Relaxed structures: P-3m1 Ni2In3(10-10) on Pm-3m LaZn(111)

2 cells of Ni2In3(10-10) on 2 of LaZn(111), with [0001] along [10-1]; the film is strained by +4.5% and +0.4% in the plane and −1.6% along its normal. The learned potential PET-MAD placed the film on the substrate, for up to three pairs of terminations. DFT then relaxed up to 6 Å on each side of the interface, with the rest of the substrate held and the rest of the film rigid, and the same atoms of each slab alone.

The interface (24 In, 12 La, 16 Ni and 12 Zn atoms), relaxed in r2SCAN+rVV10:
64
Lattice="5.2841 0 0 0 9.1523 0 0 0 40.32" pbc="T T F"
Zn 5.278 3.044 6.973
Zn 2.636 7.62 6.973
La 2.636 1.517 7.526
La 5.278 6.093 7.526
Zn 2.635 4.568 8.568
Zn 5.277 9.145 8.568
La 5.278 3.049 9.875
La 2.636 7.625 9.875
Zn 2.642 1.527 10.789
Zn 0 6.103 10.789
La 0 0 11.909
La 2.642 4.576 11.909
Zn 0 3.051 12.988
Zn 2.642 7.627 12.988
La 2.696 1.516 13.952
La 5.251 6.157 14.128
Zn 2.513 4.486 15.024
Zn 0.145 0.102 15.157
La 2.748 7.527 16.145
La 5.117 3.221 16.215
Zn 2.219 1.528 16.9
Zn 0.144 6.356 17.494
La 4.567 0.21 18.237
La 2.967 4.631 18.345
In 1.807 7.418 19.544
In 1.752 2.014 19.682
Ni 4.366 6.958 19.732
Ni 4.382 2.448 19.823
In 0.289 4.716 20.741
Ni 2.933 4.626 21.037
Ni 2.924 0.083 21.132
In 0.214 0.039 21.236
In 3.541 6.914 22.218
In 3.581 2.384 22.264
Ni 4.358 4.666 23.425
Ni 4.346 0.072 23.522
In 1.706 4.662 23.463
In 1.762 0.087 23.612
In 0.197 2.371 24.688
Ni 2.865 2.379 24.745
In 0.197 6.947 24.688
Ni 2.865 6.955 24.745
In 3.611 0.081 25.962
In 3.611 4.657 25.962
In 1.74 2.372 27.235
Ni 4.356 2.363 27.179
In 1.74 6.948 27.235
Ni 4.356 6.939 27.179
In 0.192 0.081 28.378
In 0.192 4.657 28.378
Ni 2.861 0.086 28.458
Ni 2.861 4.662 28.458
In 3.656 2.372 29.687
In 3.656 6.948 29.687
In 1.703 0.091 30.894
Ni 4.344 0.083 30.854
In 1.703 4.667 30.894
Ni 4.344 4.659 30.854
Ni 2.906 2.381 32.176
Ni 2.906 6.958 32.176
In 0.245 2.379 32.259
In 0.245 6.955 32.259
In 3.408 0.094 33.379
In 3.408 4.671 33.379

The strained slab of P-3m1 Ni2In3(10-10) alone (24 In and 16 Ni atoms), relaxed in r2SCAN+rVV10:
40
Lattice="5.2841 0 0 0 9.1523 0 0 0 26.88" pbc="T T F"
In 1.86 2.416 6.701
In 1.86 6.992 6.701
Ni 4.463 2.416 6.847
Ni 4.463 6.992 6.847
In 0.173 0.128 7.608
In 0.173 4.704 7.608
Ni 2.886 0.129 7.843
Ni 2.886 4.705 7.843
In 3.6 2.416 9.164
In 3.6 6.992 9.164
In 1.699 0.129 10.277
Ni 4.341 0.128 10.304
In 1.699 4.705 10.277
Ni 4.341 4.704 10.304
In 0.18 2.415 11.536
In 0.18 6.991 11.536
Ni 2.848 2.422 11.592
Ni 2.848 6.998 11.592
In 3.594 0.125 12.81
In 3.594 4.701 12.81
Ni 4.338 2.407 14.027
Ni 4.338 6.983 14.027
In 1.723 2.415 14.083
In 1.723 6.991 14.083
In 0.175 0.125 15.226
In 0.175 4.701 15.226
Ni 2.844 0.13 15.305
Ni 2.844 4.706 15.305
In 3.639 2.416 16.535
In 3.639 6.992 16.535
In 1.686 0.134 17.741
Ni 4.327 0.127 17.701
In 1.686 4.71 17.741
Ni 4.327 4.703 17.701
Ni 2.889 2.425 19.024
Ni 2.889 7.001 19.024
In 0.228 2.423 19.106
In 0.228 6.999 19.106
In 3.391 0.138 20.227
In 3.391 4.714 20.227

The interface (24 In, 12 La, 16 Ni and 12 Zn atoms), relaxed in r2SCAN+rVV10:
64
Lattice="5.2841 0 0 0 9.1523 0 0 0 40.32" pbc="T T F"
La 2.635 4.564 7.124
La 5.277 9.14 7.124
Zn 5.278 3.041 8.017
Zn 2.636 7.617 8.017
La 2.64 1.522 9.133
La 5.282 6.099 9.133
Zn 5.281 -0.001 10.158
Zn 2.639 4.576 10.158
La 5.277 3.049 11.261
La 2.635 7.625 11.261
Zn 2.642 1.525 12.31
Zn 0 6.101 12.31
La 0 0 13.389
La 2.642 4.576 13.389
Zn 5.186 3.006 14.378
Zn 2.72 7.684 14.446
La 0.107 6.182 15.252
La 2.58 1.45 15.633
Zn 2.884 4.573 16.809
Zn 5.006 8.971 17.078
La 0.188 2.993 17.526
La 2.389 7.519 17.82
Zn 4.908 6.087 18.038
Zn 2.86 2.768 18.74
Ni 3.748 0.58 19.386
In 1.11 0.652 19.694
Ni 3.698 4.922 19.681
In 1.158 5.103 19.916
In 4.745 7.478 20.634
Ni 2.17 7.489 20.826
In 4.767 2.795 20.902
Ni 2.138 2.897 21.021
In 2.963 0.561 22.066
In 3.024 5.198 22.159
Ni 3.673 2.84 23.307
In 1.063 7.448 23.302
Ni 3.703 7.478 23.285
In 1.061 2.862 23.427
In 4.832 0.575 24.537
In 4.832 5.151 24.537
Ni 2.216 0.568 24.594
Ni 2.216 5.144 24.594
In 2.961 2.865 25.811
In 2.961 7.441 25.811
Ni 3.706 0.583 27.028
Ni 3.706 5.159 27.028
In 1.091 0.574 27.084
In 1.091 5.151 27.084
In 4.827 2.865 28.227
In 4.827 7.441 28.227
Ni 2.211 2.86 28.307
Ni 2.211 7.436 28.307
In 3.007 0.574 29.536
In 3.007 5.15 29.536
In 1.054 2.855 30.743
Ni 3.695 2.863 30.703
In 1.054 7.432 30.743
Ni 3.695 7.439 30.703
Ni 2.257 0.565 32.026
Ni 2.257 5.141 32.026
In 4.88 0.567 32.108
In 4.88 5.143 32.108
In 2.759 2.852 33.228
In 2.759 7.428 33.228

The interface (24 In, 12 La, 16 Ni and 12 Zn atoms), relaxed in r2SCAN+rVV10:
64
Lattice="5.2841 0 0 0 9.1523 0 0 0 40.32" pbc="T T F"
La 2.635 4.564 7.127
La 5.277 9.14 7.127
Zn 5.278 3.041 8.021
Zn 2.636 7.617 8.021
La 2.64 1.522 9.136
La 5.282 6.099 9.136
Zn 5.281 -0.001 10.161
Zn 2.639 4.576 10.161
La 5.277 3.049 11.265
La 2.635 7.625 11.265
Zn 2.642 1.525 12.313
Zn 0 6.101 12.313
La 0 0 13.392
La 2.642 4.576 13.392
Zn 0.035 3.064 14.486
Zn 2.595 7.613 14.518
La 2.667 1.521 15.433
La 5.238 6.112 15.433
Zn 2.563 4.554 16.513
Zn 0.062 9.098 16.599
La 5.157 2.999 17.781
La 2.704 7.686 17.866
Zn 2.532 1.657 18.718
Zn 0.032 6.192 18.687
In 2.251 4.653 19.328
In 0.301 0.077 19.561
Ni 1.347 6.896 20.729
Ni 1.418 2.438 20.779
In 4.085 2.318 20.975
In 3.987 6.8 21.008
In 2.434 0.023 21.95
Ni 5.163 4.545 22.111
In 2.477 4.53 22.231
Ni 5.116 9.081 22.17
In 0.635 2.243 23.327
In 0.639 6.814 23.314
Ni 1.346 9.099 24.517
Ni 1.393 4.539 24.586
In 4.078 4.534 24.643
In 4.005 9.105 24.576
In 2.512 2.241 25.77
Ni 5.18 2.249 25.826
In 2.512 6.818 25.77
Ni 5.18 6.825 25.826
In 0.641 4.527 27.044
In 0.641 9.104 27.044
Ni 1.386 2.233 28.26
In 4.055 2.242 28.316
Ni 1.386 6.809 28.26
In 4.055 6.818 28.316
Ni 5.176 4.531 29.544
Ni 5.176 9.107 29.544
In 2.536 4.528 29.576
In 2.536 9.104 29.576
In 0.638 2.242 30.699
In 0.638 6.818 30.699
Ni 1.376 4.529 32.01
Ni 1.376 9.105 32.01
In 4.083 4.528 32.258
In 4.083 9.104 32.258
Ni 5.072 2.239 33.017
Ni 5.072 6.816 33.017
In 2.384 2.24 33.201
In 2.384 6.816 33.201

The strained slab of P-3m1 Ni2In3(10-10) alone (24 In and 16 Ni atoms), relaxed in r2SCAN+rVV10:
40
Lattice="5.2841 0 0 0 9.1523 0 0 0 26.88" pbc="T T F"
In 0.842 4.557 6.714
In 0.841 9.132 6.715
Ni 1.311 2.267 7.831
In 3.97 2.259 7.774
Ni 1.311 6.843 7.832
In 3.97 6.835 7.778
In 2.533 4.544 9.166
Ni 5.163 4.536 9.196
In 2.533 9.122 9.166
Ni 5.163 9.111 9.197
In 0.573 2.249 10.327
In 0.575 6.825 10.328
Ni 1.363 4.538 11.576
Ni 1.363 9.115 11.576
In 4.035 4.539 11.672
In 4.035 9.115 11.672
In 2.491 2.249 12.796
In 2.491 6.825 12.796
Ni 5.159 2.256 12.852
Ni 5.159 6.832 12.852
In 0.621 4.535 14.07
In 0.621 9.111 14.07
Ni 1.365 2.24 15.287
In 4.034 2.249 15.342
Ni 1.365 6.816 15.287
In 4.034 6.825 15.342
In 2.515 4.535 16.603
Ni 5.155 4.538 16.57
In 2.515 9.111 16.603
Ni 5.155 9.114 16.57
In 0.617 2.249 17.726
In 0.617 6.825 17.726
Ni 1.355 4.536 19.037
Ni 1.355 9.113 19.037
In 4.062 4.535 19.285
In 4.062 9.111 19.285
Ni 5.051 2.247 20.043
Ni 5.051 6.823 20.043
In 2.362 2.247 20.227
In 2.362 6.823 20.227
